Relaxed structures: Fm-3m HgF2(110) on P-3m1 BaMg2Sb2(10-11)

4 cells of HgF2(110) on 2 of BaMg2Sb2(10-11), with [1-11] along [2-1-1-3]; the film is strained by +4.8% and −4.1% in the plane and +0.7% along its normal. The learned potential PET-MAD placed the film on the substrate, for up to three pairs of terminations. DFT then relaxed up to 6 Å on each side of the interface, with the rest of the substrate held and the rest of the film rigid, and the same atoms of each slab alone.

The interface (12 Ba, 96 F, 48 Hg, 24 Mg and 24 Sb atoms), relaxed in r2SCAN+rVV10:
204
Lattice="2.3879 9.1385 0 -9.5518 0 0 0 0 57.6" pbc="T T F"
Mg -7.162 4.942 6.881
Mg -2.386 4.942 6.881
Sb -4.773 6.345 7.238
Sb 0.003 6.345 7.238
Ba -7.161 8.935 7.464
Ba -2.385 8.935 7.464
Sb -7.162 2.319 7.715
Sb -2.386 2.319 7.715
Mg -4.773 3.673 8.617
Mg 0.003 3.673 8.617
Mg -4.773 6.783 10.105
Mg 0.003 6.783 10.105
Sb -7.164 8.212 10.916
Sb -2.388 8.212 10.916
Ba -7.164 1.651 11.184
Ba -2.388 1.651 11.184
Sb -4.776 4.226 11.423
Sb 0 4.226 11.423
Mg -7.164 5.632 12.255
Mg -2.388 5.632 12.255
Mg -7.164 8.68 13.8
Mg -2.388 8.68 13.8
Sb -7.164 0.948 14.633
Sb -2.388 0.948 14.633
Ba -4.776 3.523 14.872
Ba 0 3.523 14.872
Sb -7.164 6.098 15.111
Sb -2.388 6.098 15.111
Mg -4.776 7.504 15.943
Mg 0 7.504 15.943
Mg -7.164 1.413 17.488
Mg -2.388 1.413 17.488
Sb -4.776 2.82 18.321
Sb 0 2.82 18.321
Ba -7.164 5.395 18.56
Ba -2.388 5.395 18.56
Sb -4.776 7.97 18.799
Sb 0 7.97 18.799
Mg -4.776 0.237 19.631
Mg 0 0.237 19.631
Mg -4.776 3.285 21.177
Mg 0 3.285 21.177
Sb -7.164 4.692 22.009
Sb -2.388 4.692 22.009
Ba -0.023 7.318 22.349
Sb 0.088 0.67 22.384
Sb -4.858 0.666 22.493
Ba -4.746 7.209 22.513
Mg -2.535 2.045 23.047
Mg -7.202 2.121 23.281
Mg -1.256 4.295 24.755
Sb -0.676 1.365 25.037
Mg -6.364 4.55 25.113
Sb 0.853 6.04 25.441
Sb -3.683 5.574 25.715
Sb -6.355 1.834 26.005
F -2.603 1.747 27.004
Mg -3.98 3.034 27.098
Ba -1.627 8.474 27.139
Ba -6.299 8.091 27.605
Hg 0.046 5.221 27.805
F 0.276 1.339 28.072
Hg -7.131 2.822 28.386
Hg -3.755 5.698 28.412
F 0.797 8.555 28.356
F -3.891 8.467 28.497
F -6.599 5.683 28.558
Mg -1.506 1.472 28.666
F -1.331 3.482 28.691
F -4.447 3.281 28.886
F -1.605 6.782 28.942
F -3.436 0.814 29.187
F 0.483 5.553 30.038
F -6.457 8.152 30.169
F -7.634 3.418 30.447
F -4.395 6.22 30.479
Hg -0.077 7.977 30.515
F -1.181 1.516 30.568
F -5.856 1.388 30.843
Hg -6.826 5.868 30.774
Hg -4.226 8.462 30.853
Hg -3.7 2.123 30.965
Hg -0.514 3.745 30.978
F -2.806 4.176 30.955
F -6.125 4.92 32.633
F -7.518 7.198 32.628
F -7.569 0.393 32.698
F -2.609 0.934 32.716
F 0.408 2.644 32.739
F -3.231 7.421 32.705
Hg -6.822 2.645 32.828
F -1.201 5.016 32.816
Hg -0.349 0.366 32.86
F -4.508 2.917 32.897
Hg -3.662 5.143 32.901
Hg -0.688 7.389 32.949
F -5.843 1.615 34.77
Hg -3.455 1.615 34.77
F -1.067 1.615 34.77
F -7.634 3.9 34.77
F -2.858 3.9 34.77
Hg -0.47 3.9 34.77
Hg -7.037 6.184 34.77
F -4.649 6.184 34.77
F 0.127 6.184 34.77
F -6.44 8.469 34.77
Hg -4.052 8.469 34.77
F -1.664 8.469 34.77
F -7.335 0.473 36.741
F -2.559 0.473 36.741
Hg -0.171 0.473 36.741
Hg -6.738 2.757 36.741
F -4.35 2.757 36.741
F 0.426 2.757 36.741
F -6.141 5.042 36.741
Hg -3.753 5.042 36.741
F -1.365 5.042 36.741
F -3.156 7.327 36.741
Hg -0.768 7.327 36.741
F 1.62 7.327 36.741
F -5.843 1.615 38.713
Hg -3.455 1.615 38.713
F -1.067 1.615 38.713
F -7.634 3.9 38.713
F -2.858 3.9 38.713
Hg -0.47 3.9 38.713
Hg -7.037 6.184 38.713
F -4.649 6.184 38.713
F 0.127 6.184 38.713
F -6.44 8.469 38.713
Hg -4.052 8.469 38.713
F -1.664 8.469 38.713
F -7.335 0.473 40.684
F -2.559 0.473 40.684
Hg -0.171 0.473 40.684
Hg -6.738 2.757 40.684
F -4.35 2.757 40.684
F 0.426 2.757 40.684
F -6.141 5.042 40.684
Hg -3.753 5.042 40.684
F -1.365 5.042 40.684
F -3.156 7.327 40.684
Hg -0.768 7.327 40.684
F 1.62 7.327 40.684
F -5.843 1.615 42.656
Hg -3.455 1.615 42.656
F -1.067 1.615 42.656
F -7.634 3.9 42.656
F -2.858 3.9 42.656
Hg -0.47 3.9 42.656
Hg -7.037 6.184 42.656
F -4.649 6.184 42.656
F 0.127 6.184 42.656
F -6.44 8.469 42.656
Hg -4.052 8.469 42.656
F -1.664 8.469 42.656
F -7.335 0.473 44.627
F -2.559 0.473 44.627
Hg -0.171 0.473 44.627
Hg -6.738 2.757 44.627
F -4.35 2.757 44.627
F 0.426 2.757 44.627
F -6.141 5.042 44.627
Hg -3.753 5.042 44.627
F -1.365 5.042 44.627
F -3.156 7.327 44.627
Hg -0.768 7.327 44.627
F 1.62 7.327 44.627
F -5.887 1.557 46.59
Hg -3.455 1.607 46.586
F -1.026 1.664 46.597
F -2.902 3.842 46.59
F -7.593 3.949 46.597
Hg -0.47 3.892 46.586
F 0.083 6.127 46.59
Hg -7.037 6.176 46.586
F -4.607 6.233 46.597
F -6.484 8.411 46.59
Hg -4.052 8.461 46.586
F -1.623 8.518 46.597
F -7.492 0.407 48.562
F -2.395 0.492 48.565
F -4.507 2.692 48.562
F 0.59 2.777 48.565
F -1.522 4.976 48.562
F -5.977 5.061 48.565
F -2.992 7.346 48.565
F 1.463 7.261 48.562
Hg -0.17 0.45 48.658
Hg -6.737 2.735 48.658
Hg -3.752 5.02 48.658
Hg -0.767 7.304 48.658
Hg -3.449 1.594 50.538
Hg -0.464 3.878 50.538
Hg -7.03 6.163 50.538
Hg -4.045 8.448 50.538
F -6.023 1.338 50.675
F -0.879 1.851 50.687
F -3.038 3.622 50.675
F -7.445 4.136 50.687
F -0.053 5.907 50.675
F -4.46 6.421 50.687
F -6.62 8.192 50.675
F -1.475 8.705 50.687

The strained slab of Fm-3m HgF2(110) alone (96 F and 48 Hg atoms), relaxed in r2SCAN+rVV10:
144
Lattice="2.3879 9.1385 0 -9.5518 0 0 0 0 35.84" pbc="T T F"
F -2.683 0.162 7.014
F -7.087 0.695 7.004
F 0.286 2.467 7.003
F -4.117 2.987 7.011
F -6.279 4.742 7.007
F -1.119 5.261 7.003
F -3.295 7.026 7.019
F 1.872 7.561 7.011
Hg -0.115 0.443 7.145
Hg -6.687 2.718 7.143
Hg -3.701 5.004 7.151
Hg -0.708 7.278 7.15
Hg -3.395 1.586 9.019
Hg -0.406 3.872 9.021
Hg -6.965 6.158 9.021
Hg -3.99 8.447 9.024
F -1.16 1.532 9.097
F -5.628 1.64 9.098
F -7.724 3.819 9.091
F -2.641 3.924 9.092
F -4.738 6.104 9.085
F 0.349 6.211 9.1
F -1.758 8.383 9.095
F -6.228 8.49 9.086
F -2.563 0.395 11.028
F -7.232 0.506 11.032
F 0.42 2.678 11.034
F -4.248 2.785 11.031
F -6.149 4.966 11.041
F -1.255 5.067 11.041
F -3.16 7.253 11.037
F 1.726 7.347 11.033
Hg -0.118 0.445 11.051
Hg -6.688 2.728 11.052
Hg -3.699 5.017 11.055
Hg -0.711 7.305 11.06
F -5.79 1.59 12.994
Hg -3.402 1.59 12.994
F -1.014 1.59 12.994
F -7.581 3.875 12.994
F -2.805 3.875 12.994
Hg -0.417 3.875 12.994
Hg -6.984 6.16 12.994
F -4.596 6.16 12.994
F 0.18 6.16 12.994
F -6.387 8.444 12.994
Hg -3.999 8.444 12.994
F -1.611 8.444 12.994
F -7.282 0.448 14.966
F -2.506 0.448 14.966
Hg -0.118 0.448 14.966
Hg -6.685 2.733 14.966
F -4.297 2.733 14.966
F 0.479 2.733 14.966
F -6.088 5.017 14.966
Hg -3.7 5.017 14.966
F -1.312 5.017 14.966
F -3.103 7.302 14.966
Hg -0.715 7.302 14.966
F 1.673 7.302 14.966
F -5.79 1.59 16.937
Hg -3.402 1.59 16.937
F -1.014 1.59 16.937
F -7.581 3.875 16.937
F -2.805 3.875 16.937
Hg -0.417 3.875 16.937
Hg -6.984 6.16 16.937
F -4.596 6.16 16.937
F 0.18 6.16 16.937
F -6.387 8.444 16.937
Hg -3.999 8.444 16.937
F -1.611 8.444 16.937
F -7.282 0.448 18.909
F -2.506 0.448 18.909
Hg -0.118 0.448 18.909
Hg -6.685 2.733 18.909
F -4.297 2.733 18.909
F 0.479 2.733 18.909
F -6.088 5.017 18.909
Hg -3.7 5.017 18.909
F -1.312 5.017 18.909
F -3.103 7.302 18.909
Hg -0.715 7.302 18.909
F 1.673 7.302 18.909
F -5.79 1.59 20.88
Hg -3.402 1.59 20.88
F -1.014 1.59 20.88
F -7.581 3.875 20.88
F -2.805 3.875 20.88
Hg -0.417 3.875 20.88
Hg -6.984 6.16 20.88
F -4.596 6.16 20.88
F 0.18 6.16 20.88
F -6.387 8.444 20.88
Hg -3.999 8.444 20.88
F -1.611 8.444 20.88
F -7.282 0.448 22.852
F -2.506 0.448 22.852
Hg -0.118 0.448 22.852
Hg -6.685 2.733 22.852
F -4.297 2.733 22.852
F 0.479 2.733 22.852
F -6.088 5.017 22.852
Hg -3.7 5.017 22.852
F -1.312 5.017 22.852
F -3.103 7.302 22.852
Hg -0.715 7.302 22.852
F 1.673 7.302 22.852
F -5.834 1.532 24.815
Hg -3.402 1.582 24.81
F -0.973 1.639 24.821
F -2.849 3.817 24.815
F -7.54 3.924 24.821
Hg -0.417 3.867 24.81
F 0.136 6.102 24.815
Hg -6.984 6.152 24.81
F -4.554 6.208 24.821
F -6.431 8.386 24.815
Hg -3.999 8.436 24.81
F -1.57 8.493 24.821
F -7.439 0.382 26.787
F -2.342 0.467 26.789
F -4.454 2.667 26.787
F 0.643 2.752 26.789
F -5.924 5.037 26.789
F -1.469 4.951 26.787
F 1.516 7.236 26.787
F -2.939 7.321 26.789
Hg -0.117 0.426 26.882
Hg -6.684 2.71 26.882
Hg -3.699 4.995 26.882
Hg -0.714 7.279 26.882
Hg -3.395 1.569 28.762
Hg -0.411 3.853 28.762
Hg -6.977 6.138 28.762
Hg -3.992 8.423 28.762
F -5.97 1.313 28.9
F -0.826 1.827 28.911
F -2.985 3.597 28.9
F -7.392 4.111 28.911
F 0 5.882 28.9
F -4.407 6.396 28.911
F -6.567 8.167 28.9
F -1.422 8.681 28.911
